Relaxed structures: P63/mmc Ti(0001) on Fm-3m CeO2(111)

7 cells of Ti(0001) on 4 of CeO2(111), with [41-50] along [10-1]; the film is strained by −1.1% and −1.1% in the plane and +0.7% along its normal. The learned potential PET-MAD placed the film on the substrate, for up to three pairs of terminations. DFT then relaxed up to 6 Å on each side of the interface, with the rest of the substrate held and the rest of the film rigid, and the same atoms of each slab alone.

The interface (Ce24O48Ti35), relaxed in r2SCAN+rVV10:
107
Lattice="7.6681 0 0 -3.8341 6.6408 0 0 0 43.2" pbc="T T F"
O 0.004 0.002 7.357
O 3.838 0.002 7.357
O -1.913 3.322 7.357
O 1.921 3.322 7.357
Ce 1.919 1.106 8.112
Ce 5.753 1.106 8.112
Ce 0.002 4.427 8.112
Ce 3.836 4.427 8.112
O 0.002 2.215 8.91
O 3.836 2.215 8.91
O -1.915 5.535 8.91
O 1.919 5.535 8.91
O 1.918 1.107 10.431
O 5.752 1.107 10.431
O 0.001 4.428 10.431
O 3.835 4.428 10.431
Ce -0.002 2.216 11.227
Ce 3.832 2.216 11.227
Ce -1.919 5.536 11.227
Ce 1.915 5.536 11.227
O 0 0 12.001
O 3.834 0 12.001
O -1.917 3.32 12.001
O 1.917 3.32 12.001
O 0 2.214 13.564
O 3.834 2.214 13.564
O -1.917 5.534 13.564
O 1.917 5.534 13.564
Ce 0 0 14.347
Ce 3.834 0 14.347
Ce -1.917 3.32 14.347
Ce 1.917 3.32 14.347
O 1.917 1.107 15.129
O 5.751 1.107 15.129
O 0 4.427 15.129
O 3.834 4.427 15.129
O 0 0 16.695
O 3.834 0 16.695
O -1.917 3.32 16.695
O 1.917 3.32 16.695
Ce 1.917 1.107 17.477
Ce 5.751 1.107 17.477
Ce 0 4.427 17.477
Ce 3.834 4.427 17.477
O 0 2.214 18.26
O 3.834 2.214 18.26
O -1.917 5.534 18.26
O 1.917 5.534 18.26
O 1.929 1.103 19.869
O 5.748 1.119 19.869
O 0 4.427 19.868
O 3.824 4.418 19.869
Ce -0.019 2.216 20.572
Ce 3.834 2.213 20.591
Ce -1.905 5.548 20.572
Ce 1.923 5.515 20.572
O 3.896 0 21.523
O 1.886 3.265 21.523
O 5.719 3.373 21.523
O 3.834 6.64 21.462
O -0.115 2.216 23.159
O 3.834 2.212 23.23
O 1.97 5.432 23.158
O -1.858 5.63 23.159
Ce 1.837 3.244 23.737
Ce -1.944 3.426 23.737
Ce 0.104 6.609 23.738
Ce 3.833 6.639 23.665
O -0.002 4.424 25.218
O 5.943 0.356 25.482
O 1.174 1.309 25.483
O 4.38 4.962 25.481
Ti 0.443 2.865 26.616
Ti -1.575 4.815 26.617
Ti 1.124 5.588 26.618
Ti 3.832 6.636 26.668
Ti 2.651 1.007 26.77
Ti 5.463 1.787 26.769
Ti 3.381 3.832 26.771
Ti 4.356 0.587 28.952
Ti -0.499 1.55 28.974
Ti 2.16 2.564 28.951
Ti 4.973 3.474 28.95
Ti -0.005 4.422 28.977
Ti 2.731 5.429 28.974
Ti -2.243 6.285 28.975
Ti 2.737 0.943 31.315
Ti 5.475 1.892 31.315
Ti 0.546 2.84 31.315
Ti 3.284 3.789 31.315
Ti -1.645 4.738 31.315
Ti 1.094 5.686 31.315
Ti 3.832 6.635 31.315
Ti 4.382 0.625 33.692
Ti -0.547 1.573 33.692
Ti 2.192 2.522 33.692
Ti 4.93 3.471 33.692
Ti 0.001 4.419 33.692
Ti 2.739 5.368 33.692
Ti -2.19 6.317 33.692
Ti 2.74 0.938 35.876
Ti 5.479 1.887 35.876
Ti 0.55 2.836 35.876
Ti 3.288 3.784 35.876
Ti -1.641 4.733 35.876
Ti 1.097 5.681 35.876
Ti 3.836 6.63 35.876

The strained slab of P63/mmc Ti(0001) alone (Ti35), relaxed in r2SCAN+rVV10:
35
Lattice="7.6681 0 0 -3.8341 6.6408 0 0 0 22.4" pbc="T T F"
Ti 2.741 0.935 6.644
Ti 5.48 1.884 6.644
Ti 0.55 2.833 6.644
Ti 3.289 3.781 6.644
Ti -1.641 4.73 6.644
Ti 1.098 5.679 6.644
Ti 3.837 6.627 6.644
Ti 4.384 0.618 8.814
Ti -0.546 1.567 8.814
Ti 2.193 2.516 8.814
Ti 4.932 3.464 8.814
Ti 0.002 4.413 8.814
Ti 2.741 5.362 8.814
Ti -2.189 6.31 8.814
Ti 2.743 0.937 11.196
Ti 5.481 1.885 11.196
Ti 0.552 2.834 11.196
Ti 3.291 3.783 11.196
Ti -1.639 4.731 11.196
Ti 1.1 5.68 11.196
Ti 3.838 6.629 11.196
Ti 4.388 0.618 13.572
Ti -0.541 1.567 13.572
Ti 2.198 2.516 13.572
Ti 4.936 3.464 13.572
Ti 0.007 4.413 13.572
Ti 2.745 5.362 13.572
Ti -2.184 6.311 13.572
Ti 2.747 0.932 15.757
Ti 5.485 1.881 15.757
Ti 0.556 2.829 15.757
Ti 3.294 3.778 15.757
Ti -1.635 4.727 15.757
Ti 1.103 5.675 15.757
Ti 3.842 6.624 15.757
